Relaxed surfaces of MoSe2 (P63/mmc)

Miller indices refer to the conventional cell with roughly a = 3.3 Å, c = 13.9 Å. A slab's termination, or an adsorbate's site, needn't be the most stable one. Unless it was free, the lattice is the bulk crystal's, which may come from another functional.

A (0001) slab (4 Mo and 8 Se atoms), relaxed in r2SCAN+rVV10 with the first 6 atoms held:
12
Lattice="3.3028 0 0 -1.6514 2.8603 0 0 0 37.5565" pbc="T T F"
Se 0 1.907 13.833
Mo 0 0 15.507
Se 0 1.907 17.18
Se 1.651 0.953 20.376
Mo 0 0 22.05
Se 1.651 0.953 23.723
Se 1.651 0.953 7.196
Mo 0 0 8.854
Se 1.651 0.953 10.511
Se 0 1.907 27.045
Mo 0 0 28.703
Se 0 1.907 30.361
